Relaxed structures: P-6m2 NbN(10-10) on R3m InGaZnO4(11-20)

12 cells of NbN(10-10) on 2 of InGaZnO4(11-20), with [1-210] along [1-10-1]; the film is strained by +0.5% and −3.7% in the plane and +0.9% along its normal. The learned potential PET-MAD placed the film on the substrate, for up to three pairs of terminations. DFT then relaxed up to 6 Å on each side of the interface, with the rest of the substrate held and the rest of the film rigid, and the same atoms of each slab alone.

The interface (22 Ga, 22 In, 60 N, 60 Nb, 88 O and 22 Zn atoms), relaxed in r2SCAN+rVV10:
274
Lattice="1.911 8.5737 0 -11.4659 0 0 0 0 43.2" pbc="T T F"
O -7.577 4.18 6.576
O -1.844 4.18 6.576
O -7.63 7.833 6.606
O -1.897 7.833 6.606
O -5.42 2.14 6.686
O 0.313 2.14 6.686
O -9.683 5.733 6.719
O -3.95 5.733 6.719
In -9.531 3.436 6.834
In -3.798 3.436 6.834
Ga -7.837 6.018 6.847
Ga -2.104 6.018 6.847
Zn -11.1 0.28 6.945
Zn -5.367 0.28 6.945
O -8.553 2 8.246
O -2.82 2 8.246
In -6.665 3.05 8.247
In -0.932 3.05 8.247
O -4.706 8.067 8.214
O 1.027 8.067 8.214
Zn -6.638 8.566 8.228
Zn -0.905 8.566 8.228
Ga -4.809 6.088 8.328
Ga 0.924 6.088 8.328
O -6.696 6.097 8.391
O -0.963 6.097 8.391
O -4.853 4.138 8.56
O 0.88 4.138 8.56
O -7.597 8.072 9.94
O -1.864 8.072 9.94
O -5.755 1.94 9.976
O -0.022 1.94 9.976
In -9.554 2.963 10.003
In -3.821 2.963 10.003
O -7.678 4.095 9.97
O -1.945 4.095 9.97
Ga -7.65 6.053 10.008
Ga -1.917 6.053 10.008
O -9.55 6.177 9.985
O -3.817 6.177 9.985
Zn -9.534 8.552 9.997
Zn -3.801 8.552 9.997
Zn -8.599 0.006 11.633
Zn -2.867 0.006 11.633
O -8.599 1.974 11.633
O -2.867 1.974 11.633
In -6.688 3.033 11.633
In -0.956 3.033 11.633
O -10.51 4.107 11.633
O -4.777 4.107 11.633
O -6.688 6.074 11.633
Ga -4.777 6.055 11.633
O -0.956 6.074 11.633
Ga 0.956 6.055 11.633
O -4.777 8.024 11.633
O 0.956 8.024 11.633
Zn -5.733 0.006 13.288
Zn 0 0.006 13.288
O -5.733 1.974 13.288
O 0 1.974 13.288
In -9.555 3.033 13.288
In -3.822 3.033 13.288
O -7.644 4.107 13.288
O -1.911 4.107 13.288
O -9.555 6.074 13.288
Ga -7.644 6.055 13.288
O -3.822 6.074 13.288
Ga -1.911 6.055 13.288
O -7.644 8.024 13.288
O -1.911 8.024 13.288
Zn -8.599 0.006 14.943
Zn -2.867 0.006 14.943
O -8.599 1.974 14.943
O -2.867 1.974 14.943
In -6.688 3.033 14.943
In -0.956 3.033 14.943
O -10.51 4.107 14.943
O -4.777 4.107 14.943
O -6.688 6.074 14.943
Ga -4.777 6.055 14.943
O -0.956 6.074 14.943
Ga 0.956 6.055 14.943
O -4.777 8.024 14.943
O 0.956 8.024 14.943
Zn -5.733 0.006 16.598
Zn 0 0.006 16.598
O -5.733 1.974 16.598
O 0 1.974 16.598
In -9.555 3.033 16.598
In -3.822 3.033 16.598
O -7.644 4.107 16.598
O -1.911 4.107 16.598
O -9.555 6.074 16.598
Ga -7.644 6.055 16.598
O -3.822 6.074 16.598
Ga -1.911 6.055 16.598
O -7.644 8.024 16.598
O -1.911 8.024 16.598
Zn -8.599 0.006 18.253
Zn -2.867 0.006 18.253
O -8.599 1.974 18.253
O -2.867 1.974 18.253
In -6.688 3.033 18.253
In -0.956 3.033 18.253
O -10.51 4.107 18.253
O -4.777 4.107 18.253
O -6.688 6.074 18.253
Ga -4.777 6.055 18.253
O -0.956 6.074 18.253
Ga 0.956 6.055 18.253
O -4.777 8.024 18.253
O 0.956 8.024 18.253
Zn -5.683 0.069 19.827
Zn 0.011 0.123 19.815
Ga -7.67 6.024 19.84
O -5.695 2.018 19.92
O 0.047 2.065 19.938
In -9.528 3.09 19.95
In -3.805 3.063 19.937
O -7.622 4.071 19.936
O -1.91 4.059 19.914
O -9.553 6.008 19.881
O -3.819 6.002 19.884
Ga -1.922 6.022 19.874
O -7.681 8.047 19.906
O -1.919 7.999 19.896
O 0.833 8.076 21.316
Zn -8.479 0.072 21.411
O -6.643 6.115 21.394
O -4.734 8.091 21.424
O -0.962 5.906 21.479
Ga -4.763 6.088 21.534
Ga 0.914 6.12 21.512
Zn -2.93 0.013 21.57
O -2.812 1.975 21.631
O -8.541 1.996 21.666
In -6.608 2.965 21.689
In -0.915 3.089 21.679
O -4.749 4.102 21.673
O -10.441 4.176 21.712
Ga -7.725 6.005 22.895
Zn 1.892 8.57 22.878
O 0.263 1.832 23.001
O -9.455 6.58 22.977
Zn -3.548 8.425 23.033
O -7.662 4.215 23.143
Ga -2.073 5.959 23.068
O -3.889 6.332 23.122
O -5.545 1.774 23.189
O -1.663 7.775 23.228
In -3.799 2.949 23.261
In -9.496 3.09 23.284
O -1.988 4.11 23.334
O -7.068 7.829 23.298
Nb -6.868 7.985 25.154
N -9.785 1.214 25.55
N -3.757 2.671 25.543
N -9.195 4.018 25.535
N -7.123 0.474 25.645
N -5.845 6.191 25.594
N -1.032 1.908 25.726
N -6.486 3.354 25.683
N -0.383 4.806 25.708
N -3.112 5.541 25.72
N -8.497 6.931 25.673
N 0.285 7.677 25.736
N -2.534 8.351 25.746
Nb -2.693 0.841 26.311
Nb -5.443 1.564 26.255
Nb -8.123 2.256 26.321
Nb 0.608 2.998 26.317
Nb -2.062 3.741 26.275
Nb -4.808 4.44 26.305
Nb -7.496 5.107 26.278
Nb 1.26 5.876 26.303
Nb -1.456 6.599 26.332
Nb -11.406 0.145 26.399
Nb -4.214 7.29 26.392
N -4.072 1.229 28.032
N -6.797 1.909 28.043
N -9.479 2.63 28.037
N -3.434 4.068 28.035
N -6.153 4.797 28.04
N -8.829 5.505 28.027
N -1.361 0.512 28.08
N -0.731 3.369 28.057
N -0.088 6.223 28.063
N -2.804 6.931 28.083
N -5.446 7.61 28.159
N -8.273 8.396 28.164
Nb -5.74 0.146 28.937
Nb -8.461 0.829 28.923
Nb 0.305 1.582 28.945
Nb -2.403 2.295 28.913
Nb -5.113 2.998 28.908
Nb -7.815 3.713 28.907
Nb 0.95 4.437 28.917
Nb -1.763 5.143 28.918
Nb -4.47 5.852 28.939
Nb -7.17 6.602 28.918
Nb 1.58 7.293 28.945
Nb -1.127 8.011 28.925
N -7.098 0.503 30.639
N -9.806 1.218 30.639
N -1.047 1.932 30.639
N -3.754 2.647 30.639
N -6.461 3.361 30.639
N -9.168 4.076 30.639
N -0.41 4.79 30.639
N -3.117 5.505 30.639
N -5.824 6.219 30.639
N -8.531 6.934 30.639
N 0.227 7.648 30.639
N -2.48 8.363 30.639
Nb -0.012 0.145 31.506
Nb -2.719 0.86 31.506
Nb -5.427 1.574 31.506
Nb -8.134 2.289 31.506
Nb 0.625 3.003 31.506
Nb -2.083 3.718 31.506
Nb -4.79 4.432 31.506
Nb -7.497 5.147 31.506
Nb 1.262 5.861 31.506
Nb -1.445 6.576 31.506
Nb -4.153 7.29 31.506
Nb -6.86 8.005 31.506
N -1.368 0.502 33.22
N -4.075 1.217 33.22
N -6.782 1.931 33.22
N -9.489 2.646 33.22
N -0.731 3.36 33.22
N -3.438 4.075 33.22
N -6.145 4.789 33.22
N -8.852 5.504 33.22
N -0.094 6.218 33.22
N -2.801 6.933 33.22
N -5.508 7.647 33.22
N -8.216 8.362 33.22
Nb -5.747 0.145 34.091
Nb -8.454 0.859 34.091
Nb 0.305 1.574 34.091
Nb -2.402 2.288 34.091
Nb -5.11 3.003 34.091
Nb -7.817 3.717 34.091
Nb 0.942 4.432 34.091
Nb -1.766 5.146 34.091
Nb -4.473 5.861 34.091
Nb -7.18 6.575 34.091
Nb 1.579 7.29 34.091
Nb -1.129 8.004 34.091
N -7.102 0.502 35.78
N -9.809 1.216 35.78
N -1.05 1.931 35.78
N -3.758 2.646 35.78
N -6.465 3.36 35.78
N -9.172 4.074 35.78
N -0.413 4.789 35.78
N -3.121 5.503 35.78
N -5.828 6.218 35.78
N -8.535 6.932 35.78
N 0.224 7.647 35.78
N -2.484 8.361 35.78
Nb -0.014 0.145 36.657
Nb -2.721 0.86 36.657
Nb -5.428 1.574 36.657
Nb -8.135 2.288 36.657
Nb 0.623 3.003 36.657
Nb -2.084 3.717 36.657
Nb -4.791 4.432 36.657
Nb -7.498 5.146 36.657
Nb 1.26 5.861 36.657
Nb -1.447 6.575 36.657
Nb -4.154 7.29 36.657
Nb -6.861 8.004 36.657

The strained slab of P-6m2 NbN(10-10) alone (60 N and 60 Nb atoms), relaxed in r2SCAN+rVV10:
120
Lattice="1.911 8.5737 0 -11.4659 0 0 0 0 24" pbc="T T F"
N -7.099 0.487 6.503
N -9.806 1.201 6.502
N -1.047 1.916 6.503
N -3.755 2.63 6.502
N -6.462 3.345 6.503
N -9.169 4.059 6.503
N -0.41 4.774 6.502
N -3.118 5.488 6.503
N -5.825 6.203 6.503
N -8.532 6.917 6.503
N 0.227 7.632 6.502
N -2.481 8.346 6.503
Nb -0.012 0.131 7.128
Nb -2.719 0.845 7.128
Nb -5.426 1.56 7.128
Nb -8.134 2.274 7.128
Nb 0.625 2.988 7.128
Nb -2.082 3.703 7.128
Nb -4.79 4.417 7.128
Nb -7.497 5.132 7.128
Nb 1.262 5.846 7.128
Nb -1.445 6.561 7.128
Nb -4.152 7.275 7.128
Nb -6.86 7.99 7.128
N -1.365 0.49 8.887
N -4.072 1.204 8.887
N -6.779 1.919 8.887
N -9.486 2.633 8.887
N -0.728 3.348 8.887
N -3.435 4.062 8.887
N -6.142 4.777 8.887
N -8.849 5.491 8.887
N -0.091 6.205 8.887
N -2.798 6.92 8.887
N -5.505 7.634 8.887
N -8.212 8.349 8.887
Nb -5.744 0.132 9.754
Nb -8.451 0.846 9.754
Nb 0.308 1.561 9.754
Nb -2.4 2.275 9.754
Nb -5.107 2.99 9.754
Nb -7.814 3.704 9.754
Nb 0.945 4.419 9.754
Nb -1.763 5.133 9.754
Nb -4.47 5.848 9.754
Nb -7.177 6.562 9.754
Nb 1.581 7.277 9.754
Nb -1.126 7.991 9.754
N -7.096 0.492 11.477
N -9.804 1.206 11.477
N -1.045 1.921 11.477
N -3.752 2.635 11.477
N -6.46 3.35 11.477
N -9.167 4.064 11.477
N -0.408 4.779 11.477
N -3.115 5.493 11.477
N -5.822 6.208 11.477
N -8.53 6.922 11.477
N 0.229 7.637 11.477
N -2.478 8.351 11.477
Nb -0.01 0.134 12.344
Nb -2.718 0.848 12.344
Nb -5.425 1.563 12.344
Nb -8.132 2.277 12.344
Nb 0.626 2.992 12.344
Nb -2.081 3.706 12.344
Nb -4.788 4.421 12.344
Nb -7.495 5.135 12.344
Nb 1.264 5.85 12.344
Nb -1.444 6.564 12.344
Nb -4.151 7.279 12.344
Nb -6.858 7.993 12.344
N -1.366 0.491 14.058
N -4.073 1.205 14.058
N -6.78 1.92 14.058
N -9.488 2.634 14.058
N -0.729 3.349 14.058
N -3.436 4.063 14.058
N -6.144 4.778 14.058
N -8.851 5.492 14.058
N -0.092 6.207 14.058
N -2.799 6.921 14.058
N -5.506 7.636 14.058
N -8.214 8.35 14.058
Nb -5.745 0.133 14.929
Nb -8.452 0.848 14.929
Nb 0.307 1.562 14.929
Nb -2.401 2.277 14.929
Nb -5.108 2.991 14.929
Nb -7.815 3.706 14.929
Nb 0.944 4.42 14.929
Nb -1.764 5.135 14.929
Nb -4.471 5.849 14.929
Nb -7.178 6.564 14.929
Nb 1.581 7.278 14.929
Nb -1.127 7.992 14.929
N -7.1 0.49 16.618
N -9.807 1.205 16.618
N -1.049 1.919 16.618
N -3.756 2.634 16.618
N -6.463 3.348 16.618
N -9.17 4.063 16.618
N -0.412 4.777 16.618
N -3.119 5.492 16.618
N -5.826 6.206 16.618
N -8.533 6.921 16.618
N 0.225 7.635 16.618
N -2.482 8.35 16.618
Nb -0.012 0.134 17.495
Nb -2.719 0.848 17.495
Nb -5.426 1.562 17.495
Nb -8.133 2.277 17.495
Nb 0.625 2.991 17.495
Nb -2.082 3.706 17.495
Nb -4.789 4.42 17.495
Nb -7.496 5.135 17.495
Nb 1.262 5.849 17.495
Nb -1.445 6.564 17.495
Nb -4.152 7.278 17.495
Nb -6.859 7.993 17.495
